Relaxed point defects in LiLaC2N4 (P21/m)

Each is one defect in a periodic cell, named by the atoms that it adds and removes. Nearby atoms may have rearranged, and its site needn't be the most stable one. Unless it was free, the lattice is the bulk crystal's, which may come from another functional.

O in place of one N atom (C24La12Li12N47O, atomic moments summing to 0.6 μB), loosely relaxed in r2SCAN+rVV10:
96
Lattice="3.4133 0 9.9413 10.7986 0 0.0325 0 11.2988 0" pbc="T T T"
N 3.637 0.937 0.678
N 9.05 0.94 0.691
N 3.635 4.689 0.674
N 9.047 4.697 0.677
N 3.635 8.475 0.665
N 9.039 8.488 0.676
C 4.786 0.939 1.12
C 10.2 0.94 1.135
C 4.787 4.697 1.11
C 10.196 4.698 1.121
C 4.786 8.474 1.104
C 10.188 8.478 1.121
N 5.908 0.942 1.62
N 11.319 0.938 1.637
N 5.91 4.704 1.604
N 11.316 4.7 1.622
N 5.908 8.472 1.599
N 11.307 8.468 1.622
La 2.233 6.581 1.932
La 7.633 6.578 1.947
La 2.247 2.816 1.984
La 7.635 2.833 1.963
La 2.236 10.35 1.957
La 7.631 10.358 1.958
N 3.127 0.863 3.543
N 8.53 0.929 3.506
N 3.141 4.731 3.493
N 8.527 4.723 3.502
N 3.141 8.45 3.486
Li 5.227 8.467 3.543
N 8.537 8.467 3.501
Li 5.236 0.933 3.569
Li 10.608 0.932 3.567
Li 5.231 4.708 3.552
Li 10.605 4.727 3.553
Li 10.62 8.467 3.562
N 6.009 2.828 4.045
N 11.295 2.843 4.047
N 5.988 6.592 4.045
N 5.998 10.341 4.042
N 11.374 6.593 4.064
N 11.366 10.347 4.06
C 8.345 0.934 4.735
C 2.987 1.327 4.706
C 2.946 4.736 4.721
C 8.347 4.711 4.732
C 2.947 8.455 4.713
C 8.352 8.471 4.73
C 5.868 2.82 5.259
C 11.231 2.824 5.267
C 5.865 6.59 5.261
C 11.254 6.592 5.28
C 5.866 10.351 5.256
C 11.261 10.363 5.277
O 2.875 0.866 5.915
N 2.817 4.74 5.936
N 8.234 4.698 5.949
N 2.82 8.461 5.929
N 8.233 8.475 5.947
N 8.227 0.939 5.951
Li 3.56 2.825 6.366
Li 8.99 2.817 6.444
Li 3.59 6.598 6.435
Li 8.981 6.587 6.446
Li 3.571 10.353 6.363
Li 8.991 10.358 6.445
N 5.66 2.811 6.485
N 11.101 2.8 6.503
N 5.676 6.589 6.49
N 11.067 6.592 6.51
N 5.665 10.362 6.484
N 11.086 10.379 6.509
La 6.571 0.942 8.047
La 6.571 4.697 8.043
La 6.573 8.471 8.037
La 11.985 8.481 8.046
La 11.971 0.933 8.082
La 11.99 4.713 8.053
N 2.911 2.799 8.332
N 2.908 10.385 8.326
N 8.305 2.82 8.387
N 2.902 6.6 8.377
N 8.299 6.585 8.39
N 8.3 10.353 8.387
C 4.022 10.369 8.844
C 4.023 2.808 8.854
C 9.426 2.818 8.885
C 4.026 6.592 8.869
C 9.423 6.587 8.882
C 9.421 10.36 8.885
N 5.163 2.816 9.319
N 10.576 2.815 9.326
N 5.177 6.585 9.304
N 10.575 6.59 9.319
N 5.163 10.353 9.303
N 10.571 10.367 9.327

O in place of one N atom (C48La24Li24N95O, charge -1), loosely relaxed in r2SCAN+rVV10:
192
Lattice="7.3853 -7.5326 -9.9088 7.3853 7.5326 -9.9088 8.8126 -7.5326 9.9576" pbc="T T T"
N 12.526 0.941 -16.365
N 15.344 -0.952 -15.77
C 17.717 -2.859 -15.106
C 12.322 -2.807 -15.148
C 12.33 0.941 -15.138
C 15.234 -0.934 -14.556
N 17.578 -2.866 -13.89
N 12.192 -2.792 -13.934
N 12.196 0.941 -13.923
Li 12.954 -4.681 -13.461
N 15.031 -4.709 -13.357
Li 18.343 -4.727 -13.39
Li 12.968 -0.928 -13.424
N 15.054 -0.922 -13.322
La 10.546 -2.821 -11.833
La 15.923 -2.826 -11.802
La 10.549 0.944 -11.836
N 12.28 -4.65 -11.551
N 17.651 -4.721 -11.45
N 12.268 -0.933 -11.492
N 12.269 2.814 -11.492
C 13.38 -4.685 -11.011
C 18.776 -4.713 -10.959
C 13.376 -0.952 -10.969
N 9.173 -4.719 -10.587
N 9.149 -0.937 -10.565
N 9.149 2.818 -10.565
N 14.513 -4.72 -10.53
N 19.927 -4.706 -10.524
N 14.517 -0.968 -10.504
N 11.212 -6.592 -9.508
N 11.048 -2.799 -9.276
N 11.03 0.94 -9.256
N 16.401 -6.592 -9.227
N 21.766 -6.592 -9.231
N 16.404 -2.839 -9.225
C 6.729 -6.592 -8.856
C 12.276 -6.592 -8.908
C 17.553 -6.592 -8.793
C 6.765 -2.82 -8.832
C 12.188 -2.806 -8.816
C 17.559 -2.833 -8.797
C 6.774 0.94 -8.847
C 12.177 0.94 -8.809
C 6.767 4.701 -8.832
N 7.853 -6.592 -8.379
N 18.678 -6.593 -8.303
N 7.884 -2.804 -8.341
N 13.3 -2.813 -8.294
N 7.894 0.94 -8.345
N 13.297 0.941 -8.306
N 7.886 4.684 -8.34
N 13.307 -6.592 -8.232
La 20.421 -8.477 -7.964
La 9.682 -8.392 -7.972
La 9.68 -4.79 -7.969
La 20.42 -4.71 -7.961
La 9.615 -0.962 -7.991
La 9.616 2.841 -7.993
La 14.985 -8.466 -7.932
La 14.979 -4.721 -7.931
La 15.015 -0.946 -7.941
O 10.4 -6.593 -6.95
N 5.132 -2.826 -6.469
N 5.141 0.94 -6.477
N 5.132 4.707 -6.467
Li 7.271 -6.592 -6.399
N 15.938 -6.592 -6.396
Li 18.013 -6.592 -6.361
Li 7.227 -2.84 -6.4
N 10.534 -2.796 -6.422
Li 12.605 -2.798 -6.367
N 15.944 -2.818 -6.398
Li 18.021 -2.828 -6.369
Li 7.226 0.941 -6.405
N 10.519 0.941 -6.436
Li 12.602 0.94 -6.372
Li 7.228 4.721 -6.399
N 10.535 4.676 -6.421
Li 12.254 -6.592 -6.292
N 13.373 -8.541 -5.857
N 18.776 -8.476 -5.866
N 7.958 -4.7 -5.861
N 18.775 -4.708 -5.867
N 13.373 -4.643 -5.857
N 7.964 -0.94 -5.893
N 13.38 -0.926 -5.863
N 7.965 2.82 -5.892
C 15.759 -10.373 -5.168
C 15.727 -6.592 -5.172
C 4.937 -2.844 -5.241
C 10.331 -2.792 -5.198
C 15.759 -2.811 -5.169
C 4.954 0.94 -5.249
C 10.325 0.941 -5.207
C 18.639 -8.47 -4.652
C 18.64 -4.714 -4.653
C 7.84 -0.941 -4.678
C 7.84 2.822 -4.677
C 13.274 -8.553 -4.644
C 7.849 -4.717 -4.647
C 13.274 -4.632 -4.644
C 13.247 -0.931 -4.648
C 11.08 -6.593 -4.49
N 15.639 -10.379 -3.952
N 15.587 -6.592 -3.958
N 4.808 -2.859 -4.027
N 10.192 -2.786 -3.982
N 15.639 -2.805 -3.953
N 4.833 0.941 -4.034
N 10.197 0.94 -3.992
N 10.166 -6.592 -3.748
Li 5.57 -0.97 -3.553
Li 16.377 -12.252 -3.462
Li 16.354 -8.475 -3.472
Li 5.583 -4.723 -3.515
Li 16.354 -4.709 -3.471
Li 10.958 -0.925 -3.481
Li 16.377 -0.932 -3.461
N 13.048 -12.249 -3.423
N 18.453 -12.226 -3.45
Li 11.024 -8.631 -3.446
N 13.099 -8.559 -3.41
N 18.438 -8.464 -3.425
N 7.669 -4.73 -3.413
N 18.438 -4.719 -3.427
Li 11.024 -4.554 -3.446
N 13.1 -4.626 -3.409
N 7.646 -0.942 -3.449
N 13.048 -0.935 -3.422
La 3.188 0.94 -1.978
La 13.991 -10.378 -1.863
La 13.942 -6.591 -1.909
La 3.161 -2.829 -1.925
La 8.538 -2.813 -1.888
La 13.986 -2.81 -1.866
La 8.535 0.937 -1.899
La 13.963 0.943 -1.867
La 8.489 -6.589 -1.799
N 4.895 -1 -1.643
N 15.695 -12.264 -1.521
N 10.268 -8.503 -1.521
N 15.683 -8.466 -1.528
N 10.268 -4.681 -1.521
N 15.683 -4.718 -1.527
N 10.268 -0.93 -1.542
N 15.695 -0.92 -1.52
C 5.992 -4.7 -1.06
C 5.995 -0.966 -1.102
C 16.828 -12.259 -1.044
C 11.396 -8.485 -1.039
C 16.807 -8.467 -1.039
C 11.396 -4.699 -1.039
C 16.808 -4.717 -1.038
C 11.392 -0.939 -1.05
C 16.828 -0.925 -1.043
N 1.787 -0.933 -0.677
N 12.553 -8.467 -0.616
N 7.132 -4.684 -0.595
N 12.553 -4.717 -0.617
N 7.128 -0.931 -0.621
N 12.543 -0.946 -0.615
N 3.664 -2.852 0.632
N 14.423 -10.37 0.685
N 9.025 -6.593 0.705
N 14.439 -6.593 0.665
N 9.02 -2.813 0.685
N 14.425 -2.815 0.685
C 10.184 -6.592 1.122
C 4.802 -2.845 1.093
C 10.174 -2.819 1.113
N 11.301 -10.358 1.597
N 11.313 -6.593 1.597
N 5.915 -2.839 1.616
N 11.302 -2.827 1.597
La 13.052 -8.483 1.937
La 13.047 -4.7 1.936
La 7.635 -4.704 1.967
N 8.562 -6.592 3.51
Li 10.642 -6.592 3.542
Li 5.22 -2.853 3.542
N 8.559 -2.833 3.512
Li 10.636 -2.824 3.54
N 11.402 -8.474 4.018
N 5.995 -4.725 4.045
N 11.403 -4.71 4.019
C 8.363 -6.592 4.737
C 11.266 -8.483 5.232
C 11.267 -4.7 5.233
C 5.862 -4.72 5.26
N 8.229 -6.592 5.951
N 11.068 -8.49 6.458

O in place of one N atom (C24La12Li12N47O, charge +1), loosely relaxed in HSE06:
96
Lattice="3.4133 0 9.9413 10.7986 0 0.0325 0 11.2988 0" pbc="T T T"
N 9.038 0.942 0.709
N 3.625 4.708 0.658
N 9.022 4.715 0.678
N 3.625 8.474 0.659
N 9.023 8.469 0.677
N 3.594 0.944 0.761
C 10.185 0.942 1.14
C 4.769 4.707 1.102
C 10.163 4.712 1.117
C 4.77 8.474 1.103
C 10.163 8.469 1.117
C 4.757 0.942 1.154
N 5.892 0.942 1.602
N 11.307 0.943 1.626
N 5.885 4.706 1.596
N 11.282 4.706 1.612
N 5.885 8.474 1.598
N 11.282 8.474 1.615
La 7.613 2.844 1.946
La 2.176 2.881 1.865
La 2.207 6.584 1.92
La 7.604 6.594 1.949
La 2.169 10.308 1.862
La 7.613 10.34 1.948
N 3.102 4.69 3.449
O 3.224 0.94 3.54
Li 5.418 0.942 3.549
N 8.49 0.944 3.499
Li 5.201 4.716 3.53
N 8.525 4.692 3.49
N 3.1 8.487 3.451
Li 5.203 8.463 3.534
N 8.527 8.485 3.494
Li 10.582 0.945 3.554
Li 10.621 4.699 3.564
Li 10.624 8.482 3.568
N 5.942 2.827 4.046
N 5.968 6.583 4.038
N 11.443 2.779 4.056
N 11.368 6.584 4.058
N 5.944 10.359 4.05
N 11.441 10.414 4.06
C 3.007 0.94 4.744
C 8.326 0.943 4.727
C 2.931 4.706 4.675
C 8.353 4.693 4.718
C 2.929 8.475 4.678
C 8.354 8.485 4.721
C 5.872 6.584 5.25
C 5.85 2.827 5.259
C 11.304 2.793 5.266
C 11.262 6.585 5.268
C 5.852 10.361 5.263
C 11.302 10.401 5.27
N 2.875 0.942 5.915
N 8.226 0.942 5.938
N 2.833 4.721 5.887
N 8.252 4.694 5.929
N 2.83 8.465 5.889
N 8.254 8.486 5.933
Li 9.005 2.816 6.438
Li 3.6 6.591 6.409
Li 8.996 6.589 6.425
Li 9.003 10.368 6.439
N 5.682 2.824 6.485
N 11.11 2.797 6.487
Li 3.626 2.941 6.456
N 5.702 6.584 6.477
N 11.086 6.585 6.495
Li 3.626 10.246 6.46
N 5.684 10.366 6.49
N 11.108 10.397 6.492
La 6.598 0.94 8.04
La 6.606 4.726 8.018
La 11.975 4.708 8.033
La 6.608 8.46 8.018
La 11.982 8.47 8.031
La 11.952 0.95 8.113
N 2.9 2.819 8.346
N 2.906 6.587 8.344
N 2.897 10.373 8.349
N 8.308 2.814 8.384
N 8.318 6.585 8.365
N 8.307 10.377 8.384
C 4.016 2.824 8.842
C 4.024 6.587 8.839
C 4.014 10.365 8.843
C 9.425 2.822 8.877
C 9.434 6.585 8.86
C 9.424 10.368 8.875
N 5.161 2.832 9.281
N 10.57 2.828 9.315
N 5.168 6.586 9.281
N 10.577 6.586 9.302
N 5.159 10.355 9.28
N 10.57 10.361 9.311

O in place of one N atom (C24La12Li12N47O, charge -1), loosely relaxed in HSE06:
96
Lattice="3.4133 0 9.9413 10.7986 0 0.0325 0 11.2988 0" pbc="T T T"
N 3.805 0.925 0.382
N 3.642 4.733 0.648
N 3.641 8.446 0.646
N 8.95 0.93 0.703
N 8.999 4.695 0.68
N 9 8.472 0.677
C 4.86 0.927 0.985
C 10.108 0.932 1.112
C 4.78 4.738 1.097
C 10.146 4.713 1.12
C 4.779 8.437 1.094
C 10.146 8.462 1.119
N 11.234 0.934 1.57
N 5.894 4.743 1.601
N 11.262 4.733 1.609
N 5.892 8.429 1.598
N 11.262 8.45 1.609
N 5.889 0.927 1.658
La 2.258 2.742 1.932
La 2.189 6.582 1.916
La 7.626 6.591 1.942
La 2.262 10.431 1.931
La 7.553 2.816 1.969
La 7.561 10.34 1.97
O 2.976 0.94 2.925
N 8.528 0.929 3.487
Li 10.663 0.936 3.543
N 3.11 4.742 3.473
Li 5.195 4.74 3.519
N 8.526 4.711 3.479
Li 10.621 4.689 3.541
N 3.11 8.439 3.476
Li 5.194 8.422 3.517
N 8.529 8.46 3.481
Li 10.623 8.487 3.542
Li 4.812 0.933 3.585
N 5.952 2.89 4.023
N 5.955 10.262 4.026
N 11.348 2.826 4.084
N 5.98 6.58 4.052
N 11.349 6.585 4.07
N 11.351 10.351 4.087
C 8.355 0.927 4.708
C 2.935 4.741 4.695
C 8.365 4.724 4.705
C 2.934 8.439 4.698
C 8.367 8.448 4.707
C 5.874 2.9 5.232
C 5.874 10.251 5.234
C 11.267 2.812 5.294
C 5.867 6.58 5.261
C 11.254 6.583 5.281
C 11.268 10.365 5.297
C 3.702 0.928 5.412
N 8.254 0.926 5.921
N 2.826 4.742 5.909
N 8.273 4.733 5.917
N 2.823 8.434 5.911
N 8.275 8.439 5.919
N 2.812 0.929 6.173
Li 9.009 2.832 6.4
Li 3.589 6.586 6.432
Li 9.01 6.585 6.436
Li 9.013 10.332 6.404
N 11.109 2.802 6.525
N 5.72 2.907 6.463
Li 3.646 2.982 6.465
N 5.685 6.579 6.486
N 11.087 6.582 6.508
Li 3.648 10.185 6.47
N 5.719 10.243 6.465
N 11.109 10.373 6.528
La 6.595 0.93 7.933
La 6.602 4.702 8.029
La 11.987 4.699 8.049
La 6.602 8.455 8.029
La 11.92 0.931 8.135
La 11.98 8.472 8.052
N 8.312 2.857 8.297
N 8.312 10.3 8.299
N 2.895 2.842 8.384
N 2.9 6.584 8.365
N 8.324 6.581 8.362
N 2.894 10.323 8.387
C 9.404 2.848 8.838
C 9.405 10.312 8.839
C 4.027 2.823 8.852
C 4.021 6.583 8.851
C 9.438 6.581 8.86
C 4.026 10.345 8.852
N 5.181 2.805 9.258
N 10.529 2.838 9.325
N 5.167 6.583 9.283
N 10.58 6.582 9.302
N 10.53 10.324 9.325
N 5.181 10.366 9.255

O in place of one N atom (C24La12Li12N47O, atomic moments summing to 0.6 μB), loosely relaxed in HSE06:
96
Lattice="3.4133 0 9.9413 10.7986 0 0.0325 0 11.2988 0" pbc="T T T"
N 3.608 0.946 0.748
N 9.059 0.941 0.687
N 3.621 4.705 0.672
N 9.025 4.707 0.675
N 3.627 8.481 0.669
N 9.029 8.474 0.675
C 4.767 4.701 1.107
C 10.171 4.722 1.105
C 4.772 8.484 1.106
C 10.175 8.468 1.106
C 4.761 0.942 1.169
C 10.19 0.94 1.151
N 5.886 0.937 1.644
N 5.888 4.7 1.593
N 11.294 4.736 1.587
N 5.891 8.485 1.595
N 11.297 8.462 1.591
N 11.301 0.938 1.666
La 2.179 2.832 1.936
La 2.226 6.594 1.925
La 7.597 6.588 1.934
La 2.187 10.352 1.935
La 7.617 2.822 1.954
La 7.619 10.361 1.952
O 3.098 0.933 3.526
N 8.521 0.937 3.496
N 3.111 4.7 3.464
Li 5.208 4.705 3.535
N 8.489 4.731 3.477
Li 10.575 4.76 3.522
Li 10.587 8.435 3.527
N 3.116 8.483 3.467
Li 5.211 8.477 3.537
N 8.498 8.462 3.482
Li 5.148 0.936 3.628
Li 10.641 0.944 3.616
N 11.291 2.923 4.029
N 5.946 6.589 4.042
N 11.325 10.274 4.038
N 5.947 2.828 4.058
N 11.37 6.593 4.052
N 5.953 10.353 4.061
C 8.348 0.938 4.722
C 2.541 0.969 4.733
C 2.951 4.707 4.694
C 8.339 4.721 4.707
C 2.955 8.476 4.696
C 8.346 8.467 4.712
C 11.234 2.881 5.244
C 5.878 2.833 5.272
C 5.864 6.588 5.254
C 11.276 6.589 5.264
C 5.887 10.346 5.275
C 11.25 10.305 5.251
N 2.976 0.922 5.897
N 8.25 0.938 5.934
N 2.866 4.713 5.905
N 8.26 4.713 5.919
N 2.867 8.468 5.907
N 8.265 8.47 5.924
Li 3.634 2.803 6.393
Li 9.003 2.824 6.435
Li 3.616 6.589 6.418
Li 9.013 6.589 6.434
Li 3.647 10.37 6.398
Li 9.006 10.358 6.441
N 5.734 2.837 6.502
N 11.11 2.83 6.474
N 5.71 6.587 6.484
N 11.111 6.586 6.491
N 5.744 10.341 6.505
N 11.109 10.346 6.48
La 6.607 0.945 8.044
La 12.042 0.936 8
La 6.617 4.713 8.033
La 12.013 4.714 8.028
La 6.616 8.467 8.031
La 12.012 8.47 8.033
N 2.932 2.834 8.335
N 2.935 10.344 8.342
N 8.327 2.82 8.382
N 2.928 6.585 8.356
N 8.326 6.586 8.372
N 8.329 10.369 8.388
C 4.041 2.827 8.844
C 4.047 6.588 8.846
C 4.046 10.357 8.847
C 9.451 2.814 8.864
C 9.445 6.587 8.86
C 9.454 10.373 8.869
N 5.178 2.821 9.303
N 10.598 2.81 9.294
N 5.191 6.591 9.285
N 10.59 6.589 9.297
N 5.185 10.369 9.301
N 10.602 10.375 9.297
